Relaxed structures from a DFT study of the reaction GaCH3(g) → GaCH3* (adsorption of a growth species) on clean InP(110)

They can include metastable forms and reference structures, such as a clean host or a free molecule. Learned potentials proposed many of the starting structures, and made any amorphous part.

A slab (CGaH15In30P30), relaxed in r2SCAN+rVV10 with the first 24 atoms held:
77
Lattice="12.4857 0 0 0 11.7716 0 0 0 27.5" pbc="T T F"
H 0 1.01 6
H 4.162 1.01 6
H 8.324 1.01 6
H 0 6.896 6
H 4.162 6.896 6
H 8.324 6.896 6
H 2.081 3.589 6.261
H 6.243 3.589 6.261
H 10.405 3.589 6.261
H 2.081 9.475 6.261
H 6.243 9.475 6.261
H 10.405 9.475 6.261
In 0 0 7.429
In 4.162 0 7.429
In 8.324 0 7.429
P 2.081 4.414 7.429
P 6.243 4.414 7.429
P 10.405 4.414 7.429
In 0 5.886 7.429
In 4.162 5.886 7.429
In 8.324 5.886 7.429
P 2.081 10.3 7.429
P 6.243 10.3 7.429
P 10.405 10.3 7.429
P 4.161 1.414 9.512
P 8.335 1.39 9.536
P 12.474 1.388 9.537
In 2.062 2.862 9.477
In 6.259 2.862 9.477
In 10.405 2.876 9.488
P 4.161 7.269 9.52
P 8.334 7.27 9.545
P 12.477 7.268 9.546
In 2.079 8.742 9.472
In 6.244 8.739 9.465
In 10.407 8.763 9.491
In 4.156 5.715 11.521
P 6.248 10.237 11.544
P 2.055 4.276 11.599
P 6.262 4.277 11.598
P 10.402 4.251 11.644
In 8.336 5.765 11.59
In 12.47 5.768 11.595
P 2.078 10.227 11.562
P 10.411 10.224 11.607
In 0.008 11.717 11.618
In 4.158 11.71 11.554
In 8.329 11.711 11.61
P 4.154 7.215 13.519
P 4.161 1.475 13.627
In 2.124 8.702 13.625
In 6.188 8.687 13.573
P 0.005 7.277 13.665
P 8.316 7.274 13.661
In 10.402 8.725 13.704
P 0.065 1.38 13.759
P 8.263 1.361 13.758
In 10.407 2.804 13.825
In 6.222 2.981 13.845
In 2.114 3 13.859
In 4.107 11.353 15.217
In 0.038 5.408 15.377
In 8.322 5.396 15.364
In 8.329 11.184 15.373
In 12.484 11.193 15.361
In 4.21 5.956 15.746
P 6.099 9.948 15.838
P 2.169 9.941 15.907
P 10.422 4.172 15.989
P 2.188 4.335 16.029
P 6.187 4.296 16.017
P 10.403 9.923 16.002
Ga 4.427 8.316 17.107
H 4.256 10.246 18.808
C 4.32 9.161 18.883
H 3.444 8.786 19.414
H 5.217 8.9 19.449

A slab (CGaH15In30P30), relaxed in r2SCAN+rVV10 with the first 24 atoms held:
77
Lattice="12.4857 0 0 0 11.7716 0 0 0 27.5" pbc="T T F"
H 0 1.01 6
H 4.162 1.01 6
H 8.324 1.01 6
H 0 6.896 6
H 4.162 6.896 6
H 8.324 6.896 6
H 2.081 3.589 6.261
H 6.243 3.589 6.261
H 10.405 3.589 6.261
H 2.081 9.475 6.261
H 6.243 9.475 6.261
H 10.405 9.475 6.261
In 0 0 7.429
In 4.162 0 7.429
In 8.324 0 7.429
P 2.081 4.414 7.429
P 6.243 4.414 7.429
P 10.405 4.414 7.429
In 0 5.886 7.429
In 4.162 5.886 7.429
In 8.324 5.886 7.429
P 2.081 10.3 7.429
P 6.243 10.3 7.429
P 10.405 10.3 7.429
P 4.16 1.414 9.512
P 8.335 1.39 9.536
P 12.475 1.387 9.537
In 2.062 2.863 9.477
In 6.259 2.863 9.477
In 10.406 2.875 9.487
P 4.161 7.269 9.52
P 8.334 7.27 9.545
P 12.477 7.268 9.546
In 2.079 8.742 9.472
In 6.244 8.738 9.464
In 10.407 8.763 9.491
In 4.155 5.716 11.522
P 6.248 10.237 11.541
P 2.055 4.276 11.599
P 6.26 4.277 11.598
P 10.402 4.252 11.643
In 8.336 5.764 11.59
In 12.47 5.768 11.594
P 2.079 10.225 11.563
P 10.412 10.223 11.606
In 0.01 11.717 11.617
In 4.158 11.71 11.553
In 8.33 11.709 11.609
P 4.153 7.215 13.521
P 4.162 1.472 13.628
In 2.122 8.704 13.63
In 6.189 8.685 13.568
P 0.005 7.277 13.664
P 8.317 7.273 13.66
In 10.402 8.725 13.704
P 0.065 1.381 13.757
P 8.266 1.36 13.756
In 10.409 2.805 13.823
In 6.224 2.977 13.844
In 2.116 2.999 13.859
In 4.096 11.349 15.218
In 0.042 5.409 15.376
In 8.327 5.394 15.363
In 8.33 11.184 15.371
In 12.484 11.195 15.359
In 4.22 5.951 15.744
P 6.098 9.95 15.832
P 2.159 9.94 15.913
P 10.427 4.171 15.988
P 2.194 4.337 16.027
P 6.195 4.29 16.016
P 10.403 9.924 16.001
Ga 4.484 8.301 17.112
H 4.225 10.223 18.808
C 4.373 9.146 18.887
H 5.308 8.96 19.421
H 3.548 8.712 19.453

A slab (CGaH15In30P30), relaxed in r2SCAN+rVV10 with the first 24 atoms held:
77
Lattice="12.4857 0 0 0 11.7716 0 0 0 27.5" pbc="T T F"
H 0 1.01 6
H 4.162 1.01 6
H 8.324 1.01 6
H 0 6.896 6
H 4.162 6.896 6
H 8.324 6.896 6
H 2.081 3.589 6.261
H 6.243 3.589 6.261
H 10.405 3.589 6.261
H 2.081 9.475 6.261
H 6.243 9.475 6.261
H 10.405 9.475 6.261
In 0 0 7.429
In 4.162 0 7.429
In 8.324 0 7.429
P 2.081 4.414 7.429
P 6.243 4.414 7.429
P 10.405 4.414 7.429
In 0 5.886 7.429
In 4.162 5.886 7.429
In 8.324 5.886 7.429
P 2.081 10.3 7.429
P 6.243 10.3 7.429
P 10.405 10.3 7.429
P 0.001 1.396 9.527
P 8.322 1.396 9.527
In 2.088 2.858 9.473
In 6.235 2.856 9.47
In 10.404 2.865 9.476
P 4.161 7.287 9.521
P 8.328 7.271 9.536
P 12.483 7.27 9.537
In 2.072 8.752 9.478
In 6.251 8.751 9.477
In 10.406 8.751 9.478
P 4.161 1.372 9.56
P 2.075 4.322 11.576
P 6.247 4.323 11.57
P 10.404 4.291 11.594
In 4.16 5.794 11.557
In 8.345 5.794 11.594
In 12.464 5.795 11.598
P 2.067 10.188 11.591
P 6.257 10.186 11.59
P 10.405 10.196 11.586
In 4.163 11.657 11.634
In 8.33 11.676 11.567
In 12.48 11.678 11.569
P 4.158 7.343 13.598
P 8.336 1.394 13.655
P 12.476 1.396 13.658
In 2.065 2.873 13.691
In 6.261 2.868 13.68
P 8.351 7.226 13.699
P 12.454 7.224 13.702
In 2.01 8.734 13.722
In 6.306 8.733 13.721
In 10.405 8.739 13.727
P 4.161 1.391 13.772
In 10.406 2.894 13.766
In 4.163 5.512 15.266
In 8.331 11.273 15.311
In 12.476 11.274 15.313
In 4.161 11.172 15.384
In 8.347 5.384 15.499
In 12.474 5.4 15.533
P 10.405 4.047 16.037
P 2.227 4.094 15.974
P 6.111 4.101 15.954
P 2.039 9.977 15.96
P 6.282 9.976 15.958
P 10.403 10.026 15.958
Ga 4.169 2.506 16.343
C 4.182 1.161 17.846
H 3.288 0.54 17.929
H 5.076 0.539 17.915
H 4.188 1.83 18.715

A slab (CGaH15In30P30), relaxed in r2SCAN+rVV10 with the first 24 atoms held:
77
Lattice="12.4857 0 0 0 11.7716 0 0 0 27.5" pbc="T T F"
H 0 1.01 6
H 4.162 1.01 6
H 8.324 1.01 6
H 0 6.896 6
H 4.162 6.896 6
H 8.324 6.896 6
H 2.081 3.589 6.261
H 6.243 3.589 6.261
H 10.405 3.589 6.261
H 2.081 9.475 6.261
H 6.243 9.475 6.261
H 10.405 9.475 6.261
In 0 0 7.429
In 4.162 0 7.429
In 8.324 0 7.429
P 2.081 4.414 7.429
P 6.243 4.414 7.429
P 10.405 4.414 7.429
In 0 5.886 7.429
In 4.162 5.886 7.429
In 8.324 5.886 7.429
P 2.081 10.3 7.429
P 6.243 10.3 7.429
P 10.405 10.3 7.429
P 0.004 1.386 9.536
P 4.159 1.385 9.537
P 8.323 1.401 9.522
In 2.082 2.865 9.478
In 6.234 2.866 9.478
In 10.413 2.865 9.478
P 4.164 7.282 9.527
P 12.484 7.282 9.526
In 6.25 8.743 9.473
In 10.397 8.742 9.471
In 2.081 8.75 9.476
P 8.323 7.257 9.561
P 2.082 4.311 11.584
P 6.229 4.301 11.592
P 10.419 4.3 11.591
In 0.006 5.79 11.567
In 4.156 5.792 11.568
In 8.325 5.772 11.638
P 2.081 10.177 11.593
P 6.237 10.208 11.574
P 10.409 10.209 11.57
In 0.021 11.68 11.594
In 4.14 11.682 11.598
In 8.322 11.68 11.559
P 8.321 1.453 13.602
P 0.028 1.342 13.698
P 4.13 1.339 13.703
In 6.174 2.847 13.723
In 10.467 2.847 13.722
In 2.082 2.854 13.727
P 0.013 7.28 13.654
P 4.151 7.282 13.656
In 6.227 8.756 13.688
In 10.424 8.754 13.68
P 8.325 7.277 13.776
In 2.082 8.781 13.765
In 0.007 5.387 15.311
In 4.153 5.389 15.313
In 8.326 11.388 15.268
In 8.325 5.289 15.392
In 0.023 11.276 15.502
In 4.152 11.282 15.528
P 2.08 4.142 15.958
P 6.201 4.091 15.959
P 10.446 4.088 15.96
P 2.08 9.937 16.036
P 6.386 9.972 15.969
P 10.28 9.984 15.955
Ga 8.338 8.38 16.345
C 8.388 7.027 17.847
H 7.537 6.348 17.926
H 9.319 6.465 17.931
H 8.334 7.699 18.711

A slab (CGaH15In30P30), relaxed in r2SCAN+rVV10 with the first 24 atoms held:
77
Lattice="12.4857 0 0 0 11.7716 0 0 0 27.5" pbc="T T F"
H 0 1.01 6
H 4.162 1.01 6
H 8.324 1.01 6
H 0 6.896 6
H 4.162 6.896 6
H 8.324 6.896 6
H 2.081 3.589 6.261
H 6.243 3.589 6.261
H 10.405 3.589 6.261
H 2.081 9.475 6.261
H 6.243 9.475 6.261
H 10.405 9.475 6.261
In 0 0 7.429
In 4.162 0 7.429
In 8.324 0 7.429
P 2.081 4.414 7.429
P 6.243 4.414 7.429
P 10.405 4.414 7.429
In 0 5.886 7.429
In 4.162 5.886 7.429
In 8.324 5.886 7.429
P 2.081 10.3 7.429
P 6.243 10.3 7.429
P 10.405 10.3 7.429
P 0 1.386 9.533
P 4.173 1.399 9.528
P 8.312 1.399 9.528
In 2.082 2.859 9.461
In 6.243 2.878 9.48
In 10.404 2.859 9.461
P 4.167 7.266 9.548
P 8.319 7.266 9.548
In 2.077 8.733 9.465
In 10.409 8.733 9.465
In 6.243 8.754 9.487
P 0 7.256 9.551
P 2.122 10.216 11.547
P 10.364 10.216 11.547
P 2.078 4.305 11.554
P 6.243 4.296 11.615
P 10.407 4.305 11.554
In 0 5.787 11.646
In 4.162 5.778 11.607
In 8.324 5.778 11.607
P 6.243 10.17 11.626
In 0 11.636 11.558
In 4.188 11.699 11.583
In 8.298 11.699 11.583
P 0 7.365 13.615
P 0 1.32 13.67
P 4.136 1.41 13.688
P 8.35 1.41 13.688
In 2.015 2.862 13.67
In 10.471 2.862 13.67
P 4.147 7.214 13.731
P 8.339 7.214 13.731
In 2.087 8.766 13.662
In 10.399 8.766 13.663
In 6.243 2.851 13.755
In 6.243 8.685 13.764
In 0 11.185 15.321
In 8.324 11.25 15.306
In 4.162 11.25 15.306
In 4.171 5.351 15.476
In 8.315 5.35 15.476
P 1.777 4.536 15.564
P 10.708 4.534 15.565
P 2.099 9.974 15.95
P 6.243 10.016 15.964
P 10.387 9.974 15.95
P 6.243 4.051 16.06
In 0 6.762 16.145
Ga 0.001 4.037 17.026
C 0.003 3.511 18.901
H 0.027 2.422 18.966
H 0.884 3.915 19.397
H 11.586 3.876 19.39
